Relaxed structures from a DFT study of SiHOCH(CH3)2 adsorbed on Si-terminated C49-TiSi2(021) (axes a < c < b)

They can include metastable forms and reference structures, such as a clean host or a free molecule. Learned potentials proposed many of the starting structures, and made any amorphous part.

A slab (C3H8OSi61Ti30), relaxed in rev-vdW-DF2 with the first 50 atoms held:
103
Lattice="11.7086 0 0 -1.6479 11.592 0 0 0 27.5" pbc="T T F"
Si 1.822 2.099 6
Si 10.859 4.418 6
Si 8.188 6.736 6
Si 5.517 9.055 6
Si 2.845 11.373 6
Si 8.806 2.053 6.371
Si 6.135 4.371 6.371
Si 3.464 6.689 6.371
Si 0.793 9.008 6.371
Si 9.83 11.326 6.371
Ti 7.108 0.096 7.026
Ti 4.437 2.414 7.026
Ti 1.766 4.732 7.026
Ti -0.906 7.051 7.026
Ti 8.132 9.369 7.026
Ti 11.299 2.226 7.299
Ti 8.627 4.544 7.299
Ti 5.956 6.863 7.299
Ti 3.285 9.181 7.299
Ti 0.614 11.499 7.299
Si 9.6 0.269 7.954
Si 6.929 2.587 7.954
Si 4.258 4.906 7.954
Si 1.586 7.224 7.954
Si -1.085 9.543 7.954
Si 4.876 0.222 8.325
Si 2.205 2.541 8.325
Si -0.466 4.859 8.325
Si 8.571 7.177 8.325
Si 5.9 9.496 8.325
Si 0.732 0.844 9.162
Si 9.77 3.162 9.162
Si 7.098 5.481 9.162
Si 4.427 7.799 9.162
Si 1.756 10.117 9.162
Si 7.717 0.797 9.533
Si 5.045 3.115 9.533
Si 2.374 5.434 9.533
Si -0.297 7.752 9.533
Si 8.74 10.07 9.533
Ti 3.347 1.158 10.188
Ti 0.676 3.477 10.188
Ti 9.713 5.795 10.188
Ti 7.042 8.114 10.188
Ti 4.371 10.432 10.188
Ti 10.209 0.97 10.46
Ti 7.538 3.289 10.46
Ti 4.866 5.607 10.46
Ti 2.195 7.926 10.46
Ti -0.476 10.244 10.46
Si 5.843 1.336 11.136
Si 3.18 3.655 11.132
Si 9.54 8.296 11.133
Si 6.867 10.612 11.132
Si 0.485 5.967 11.162
Si 1.152 1.314 11.504
Si 10.171 3.613 11.489
Si 7.499 5.972 11.491
Si 4.845 8.283 11.514
Si 2.173 10.596 11.513
Si 6.053 4.263 12.328
Si 3.377 6.585 12.32
Si 0.699 8.903 12.319
Si 9.738 11.215 12.322
Si 8.724 1.979 12.414
Si 3.929 1.824 12.82
Si 1.328 4.141 12.8
Si 10.276 6.506 12.84
Si 7.625 8.786 12.793
Si 4.956 11.098 12.797
Ti 11.296 2.174 13.309
Ti 8.577 4.537 13.293
Ti 5.92 6.818 13.335
Ti 3.24 9.136 13.339
Ti 0.57 11.447 13.334
Ti 6.456 2.033 13.589
Ti 3.813 4.374 13.611
Ti 1.134 6.697 13.593
Ti 10.15 9.012 13.622
Ti 7.486 11.322 13.592
Si -0.579 4.704 14.274
Si 4.804 0.123 14.351
Si 2.121 2.444 14.358
Si 8.427 7.106 14.377
Si 5.842 9.403 14.353
Si 6.263 4.479 14.645
Si 3.562 6.798 14.629
Si 0.88 9.101 14.63
Si 9.914 11.431 14.638
Si 8.934 2.047 14.808
Si 8.879 4.206 15.742
O 10.556 4.759 16.073
H 1.503 5.257 16.592
H 0.647 2.864 16.982
H 0.45 6.642 17.017
H 8.283 4.329 17.113
C 0.756 5.627 17.311
C -0.435 4.697 17.38
H 10.733 2.615 17.692
C -0.083 3.259 17.705
H 10.527 5.084 18.092
H 1.237 5.682 18.299
H 0.361 3.21 18.71

A slab (C3H8OSi61Ti30), relaxed in rev-vdW-DF2 with the first 50 atoms held:
103
Lattice="11.7086 0 0 -1.6479 11.592 0 0 0 27.5" pbc="T T F"
Si 1.822 2.099 6
Si 10.859 4.418 6
Si 8.188 6.736 6
Si 5.517 9.055 6
Si 2.845 11.373 6
Si 8.806 2.053 6.371
Si 6.135 4.371 6.371
Si 3.464 6.689 6.371
Si 0.793 9.008 6.371
Si 9.83 11.326 6.371
Ti 7.108 0.096 7.026
Ti 4.437 2.414 7.026
Ti 1.766 4.732 7.026
Ti -0.906 7.051 7.026
Ti 8.132 9.369 7.026
Ti 11.299 2.226 7.299
Ti 8.627 4.544 7.299
Ti 5.956 6.863 7.299
Ti 3.285 9.181 7.299
Ti 0.614 11.499 7.299
Si 9.6 0.269 7.954
Si 6.929 2.587 7.954
Si 4.258 4.906 7.954
Si 1.586 7.224 7.954
Si -1.085 9.543 7.954
Si 4.876 0.222 8.325
Si 2.205 2.541 8.325
Si -0.466 4.859 8.325
Si 8.571 7.177 8.325
Si 5.9 9.496 8.325
Si 0.732 0.844 9.162
Si 9.77 3.162 9.162
Si 7.098 5.481 9.162
Si 4.427 7.799 9.162
Si 1.756 10.117 9.162
Si 7.717 0.797 9.533
Si 5.045 3.115 9.533
Si 2.374 5.434 9.533
Si -0.297 7.752 9.533
Si 8.74 10.07 9.533
Ti 3.347 1.158 10.188
Ti 0.676 3.477 10.188
Ti 9.713 5.795 10.188
Ti 7.042 8.114 10.188
Ti 4.371 10.432 10.188
Ti 10.209 0.97 10.46
Ti 7.538 3.289 10.46
Ti 4.866 5.607 10.46
Ti 2.195 7.926 10.46
Ti -0.476 10.244 10.46
Si 3.185 3.656 11.127
Si 0.496 5.974 11.134
Si 9.537 8.287 11.149
Si 6.87 10.609 11.134
Si 5.849 1.355 11.159
Si 1.148 1.321 11.507
Si 10.195 3.613 11.484
Si 7.491 5.926 11.491
Si 4.82 8.299 11.472
Si 2.162 10.59 11.511
Si 8.685 1.932 12.314
Si 3.367 6.586 12.308
Si 0.69 8.895 12.324
Si 9.738 11.213 12.325
Si 6.104 4.314 12.588
Si 3.933 1.832 12.8
Si 1.256 4.143 12.793
Si 10.296 6.46 12.816
Si 7.629 8.79 12.81
Si 4.963 11.105 12.794
Ti 11.259 2.169 13.317
Ti 8.696 4.461 13.292
Ti 5.868 6.945 13.259
Ti 3.242 9.108 13.314
Ti 0.553 11.447 13.329
Ti 3.752 4.375 13.595
Ti 1.135 6.686 13.605
Ti 10.157 9.002 13.63
Ti 7.493 11.337 13.614
Ti 6.434 1.997 13.767
Si 2.128 2.448 14.337
Si -0.507 4.753 14.343
Si 5.816 9.437 14.341
Si 3.081 11.58 14.252
Si 8.463 7.065 14.429
Si 8.919 2.162 14.613
Si 3.569 6.756 14.626
Si 0.878 9.095 14.639
Si 9.908 11.419 14.642
Si 6.854 5.232 14.877
O 5.85 2.424 15.823
Si 5.068 3.97 15.785
H 6.734 0.751 16.596
C 6.23 1.637 17.016
H 4.296 0.657 17.093
H 4.762 4.313 17.218
H 8.071 2.759 17.283
C 4.976 1.21 17.759
C 7.203 2.427 17.872
H 4.442 2.079 18.171
H 6.72 3.311 18.316
H 5.252 0.55 18.595
H 7.569 1.789 18.691

A slab (C3H8OSi61Ti30), relaxed in rev-vdW-DF2 with the first 50 atoms held:
103
Lattice="11.7086 0 0 -1.6479 11.592 0 0 0 27.5" pbc="T T F"
Si 1.822 2.099 6
Si 10.859 4.418 6
Si 8.188 6.736 6
Si 5.517 9.055 6
Si 2.845 11.373 6
Si 8.806 2.053 6.371
Si 6.135 4.371 6.371
Si 3.464 6.689 6.371
Si 0.793 9.008 6.371
Si 9.83 11.326 6.371
Ti 7.108 0.096 7.026
Ti 4.437 2.414 7.026
Ti 1.766 4.732 7.026
Ti -0.906 7.051 7.026
Ti 8.132 9.369 7.026
Ti 11.299 2.226 7.299
Ti 8.627 4.544 7.299
Ti 5.956 6.863 7.299
Ti 3.285 9.181 7.299
Ti 0.614 11.499 7.299
Si 9.6 0.269 7.954
Si 6.929 2.587 7.954
Si 4.258 4.906 7.954
Si 1.586 7.224 7.954
Si -1.085 9.543 7.954
Si 4.876 0.222 8.325
Si 2.205 2.541 8.325
Si -0.466 4.859 8.325
Si 8.571 7.177 8.325
Si 5.9 9.496 8.325
Si 0.732 0.844 9.162
Si 9.77 3.162 9.162
Si 7.098 5.481 9.162
Si 4.427 7.799 9.162
Si 1.756 10.117 9.162
Si 7.717 0.797 9.533
Si 5.045 3.115 9.533
Si 2.374 5.434 9.533
Si -0.297 7.752 9.533
Si 8.74 10.07 9.533
Ti 3.347 1.158 10.188
Ti 0.676 3.477 10.188
Ti 9.713 5.795 10.188
Ti 7.042 8.114 10.188
Ti 4.371 10.432 10.188
Ti 10.209 0.97 10.46
Ti 7.538 3.289 10.46
Ti 4.866 5.607 10.46
Ti 2.195 7.926 10.46
Ti -0.476 10.244 10.46
Si 5.846 1.341 11.133
Si 3.172 3.657 11.133
Si 0.5 5.973 11.136
Si 9.546 8.291 11.132
Si 6.851 10.604 11.162
Si 1.15 1.328 11.514
Si 10.187 3.641 11.513
Si 7.518 5.951 11.504
Si 4.829 8.251 11.489
Si 2.157 10.609 11.491
Si 8.713 1.948 12.319
Si 6.043 4.26 12.323
Si 0.71 8.9 12.329
Si 9.743 11.222 12.32
Si 3.382 6.616 12.415
Si 3.931 1.831 12.793
Si 1.261 4.144 12.797
Si 10.294 6.461 12.821
Si 7.695 8.778 12.799
Si 4.934 11.143 12.841
Ti 11.254 2.181 13.339
Ti 8.584 4.492 13.334
Ti 5.953 6.812 13.31
Ti 3.234 9.174 13.293
Ti 0.578 11.455 13.335
Ti 6.455 2.057 13.622
Ti 3.791 4.367 13.592
Ti 1.114 6.671 13.589
Ti 10.179 9.011 13.611
Ti 7.501 11.334 13.592
Si 5.789 9.341 14.274
Si 4.732 0.151 14.377
Si 2.148 2.448 14.353
Si -0.539 4.761 14.351
Si 8.487 7.082 14.359
Si 8.894 2.146 14.63
Si 6.22 4.476 14.638
Si 0.921 9.116 14.646
Si 9.928 11.436 14.629
Si 3.592 6.686 14.809
Si 3.537 8.845 15.743
O 5.215 9.399 16.073
H 7.876 9.887 16.592
H 7 7.502 16.993
H 6.83 11.282 16.999
H 2.943 8.967 17.115
C 7.128 10.268 17.305
C 5.933 9.346 17.38
H 5.382 7.27 17.718
C 6.278 7.909 17.717
H 5.187 9.742 18.088
H 7.606 10.331 18.294
H 6.729 7.868 18.719

A slab (C3H8OSi61Ti30), relaxed in rev-vdW-DF2 with the first 50 atoms held:
103
Lattice="11.7086 0 0 -1.6479 11.592 0 0 0 27.5" pbc="T T F"
Si 1.822 2.099 6
Si 10.859 4.418 6
Si 8.188 6.736 6
Si 5.517 9.055 6
Si 2.845 11.373 6
Si 8.806 2.053 6.371
Si 6.135 4.371 6.371
Si 3.464 6.689 6.371
Si 0.793 9.008 6.371
Si 9.83 11.326 6.371
Ti 7.108 0.096 7.026
Ti 4.437 2.414 7.026
Ti 1.766 4.732 7.026
Ti -0.906 7.051 7.026
Ti 8.132 9.369 7.026
Ti 11.299 2.226 7.299
Ti 8.627 4.544 7.299
Ti 5.956 6.863 7.299
Ti 3.285 9.181 7.299
Ti 0.614 11.499 7.299
Si 9.6 0.269 7.954
Si 6.929 2.587 7.954
Si 4.258 4.906 7.954
Si 1.586 7.224 7.954
Si -1.085 9.543 7.954
Si 4.876 0.222 8.325
Si 2.205 2.541 8.325
Si -0.466 4.859 8.325
Si 8.571 7.177 8.325
Si 5.9 9.496 8.325
Si 0.732 0.844 9.162
Si 9.77 3.162 9.162
Si 7.098 5.481 9.162
Si 4.427 7.799 9.162
Si 1.756 10.117 9.162
Si 7.717 0.797 9.533
Si 5.045 3.115 9.533
Si 2.374 5.434 9.533
Si -0.297 7.752 9.533
Si 8.74 10.07 9.533
Ti 3.347 1.158 10.188
Ti 0.676 3.477 10.188
Ti 9.713 5.795 10.188
Ti 7.042 8.114 10.188
Ti 4.371 10.432 10.188
Ti 10.209 0.97 10.46
Ti 7.538 3.289 10.46
Ti 4.866 5.607 10.46
Ti 2.195 7.926 10.46
Ti -0.476 10.244 10.46
Si 5.841 1.334 11.132
Si 3.172 3.647 11.112
Si 0.504 5.978 11.122
Si 9.541 8.286 11.143
Si 6.858 10.637 11.111
Si 1.152 1.335 11.518
Si 10.181 3.645 11.519
Si 7.505 5.936 11.521
Si 4.852 8.283 11.518
Si 2.181 10.602 11.517
Si 8.709 1.955 12.322
Si 3.387 6.596 12.324
Si 0.72 8.905 12.319
Si 9.74 11.238 12.319
Si 6.057 4.274 12.398
Si 3.915 1.823 12.787
Si 1.252 4.143 12.758
Si 10.327 6.442 12.819
Si 7.578 8.84 12.75
Si 4.944 11.09 12.806
Ti 11.244 2.179 13.347
Ti 3.246 9.12 13.346
Ti 0.569 11.452 13.334
Ti 8.614 4.478 13.408
Ti 5.926 6.822 13.366
Ti 3.739 4.36 13.539
Ti 6.441 2.02 13.582
Ti 1.14 6.676 13.605
Ti 10.202 9.057 13.581
Ti 7.48 11.33 13.604
Si 4.781 0.12 14.344
Si 2.102 2.461 14.336
Si 8.535 7.293 14.266
Si -0.456 4.72 14.364
Si 5.807 9.422 14.368
Si 8.841 2.129 14.641
Si 3.564 6.746 14.65
Si 0.896 9.102 14.632
Si 9.912 11.435 14.634
Si 5.964 4.344 14.782
H 8.793 4.666 15.283
Si 7.591 5.721 15.632
H 9.707 6.604 17.126
O 7.747 5.874 17.258
H 8.147 8.529 17.358
C 8.889 6.555 17.871
C 8.464 7.963 18.247
H 9.616 4.703 18.724
H 9.302 8.502 18.715
H 7.625 7.929 18.959
C 9.332 5.712 19.051
H 10.2 6.176 19.543
H 8.517 5.626 19.785

A slab (C3H8OSi61Ti30), relaxed in rev-vdW-DF2 with the first 50 atoms held:
103
Lattice="11.7086 0 0 -1.6479 11.592 0 0 0 27.5" pbc="T T F"
Si 1.822 2.099 6
Si 10.859 4.418 6
Si 8.188 6.736 6
Si 5.517 9.055 6
Si 2.845 11.373 6
Si 8.806 2.053 6.371
Si 6.135 4.371 6.371
Si 3.464 6.689 6.371
Si 0.793 9.008 6.371
Si 9.83 11.326 6.371
Ti 7.108 0.096 7.026
Ti 4.437 2.414 7.026
Ti 1.766 4.732 7.026
Ti -0.906 7.051 7.026
Ti 8.132 9.369 7.026
Ti 11.299 2.226 7.299
Ti 8.627 4.544 7.299
Ti 5.956 6.863 7.299
Ti 3.285 9.181 7.299
Ti 0.614 11.499 7.299
Si 9.6 0.269 7.954
Si 6.929 2.587 7.954
Si 4.258 4.906 7.954
Si 1.586 7.224 7.954
Si -1.085 9.543 7.954
Si 4.876 0.222 8.325
Si 2.205 2.541 8.325
Si -0.466 4.859 8.325
Si 8.571 7.177 8.325
Si 5.9 9.496 8.325
Si 0.732 0.844 9.162
Si 9.77 3.162 9.162
Si 7.098 5.481 9.162
Si 4.427 7.799 9.162
Si 1.756 10.117 9.162
Si 7.717 0.797 9.533
Si 5.045 3.115 9.533
Si 2.374 5.434 9.533
Si -0.297 7.752 9.533
Si 8.74 10.07 9.533
Ti 3.347 1.158 10.188
Ti 0.676 3.477 10.188
Ti 9.713 5.795 10.188
Ti 7.042 8.114 10.188
Ti 4.371 10.432 10.188
Ti 10.209 0.97 10.46
Ti 7.538 3.289 10.46
Ti 4.866 5.607 10.46
Ti 2.195 7.926 10.46
Ti -0.476 10.244 10.46
Si 5.843 1.339 11.133
Si 3.171 3.656 11.138
Si 0.515 5.972 11.132
Si 6.866 10.62 11.128
Si 9.525 8.286 11.153
Si 1.152 1.325 11.514
Si 10.192 3.629 11.502
Si 7.493 5.927 11.484
Si 4.826 8.29 11.493
Si 2.176 10.602 11.516
Si 8.714 1.94 12.321
Si 3.381 6.581 12.332
Si 0.71 8.904 12.322
Si 9.738 11.226 12.318
Si 6.051 4.295 12.417
Si 3.933 1.825 12.798
Si 1.254 4.142 12.829
Si 10.371 6.453 12.799
Si 7.6 8.841 12.82
Si 4.953 11.104 12.796
Ti 11.255 2.17 13.337
Ti 8.623 4.486 13.294
Ti 5.91 6.858 13.299
Ti 3.247 9.135 13.344
Ti 0.569 11.454 13.338
Ti 6.462 2.047 13.593
Ti 3.786 4.352 13.592
Ti 1.14 6.69 13.616
Ti 10.175 9.021 13.57
Ti 7.479 11.332 13.621
Si 8.455 7.029 14.198
Si 4.818 0.129 14.354
Si 2.134 2.438 14.353
Si -0.56 4.759 14.368
Si 5.762 9.423 14.38
Si 8.89 2.159 14.636
Si 0.874 9.114 14.636
Si 9.919 11.411 14.631
Si 3.597 6.793 14.651
Si 6.263 4.365 14.815
Si 6.298 6.523 15.748
O 8.027 7.041 15.98
H 9.979 7.058 16.618
H 9.032 4.814 17.105
H 5.742 6.695 17.128
C 8.996 6.979 17.117
H 8.817 9.114 17.409
C 8.869 5.641 17.811
C 8.748 8.187 17.995
H 7.878 5.524 18.277
H 7.753 8.136 18.461
H 9.629 5.57 18.603
H 9.503 8.222 18.794
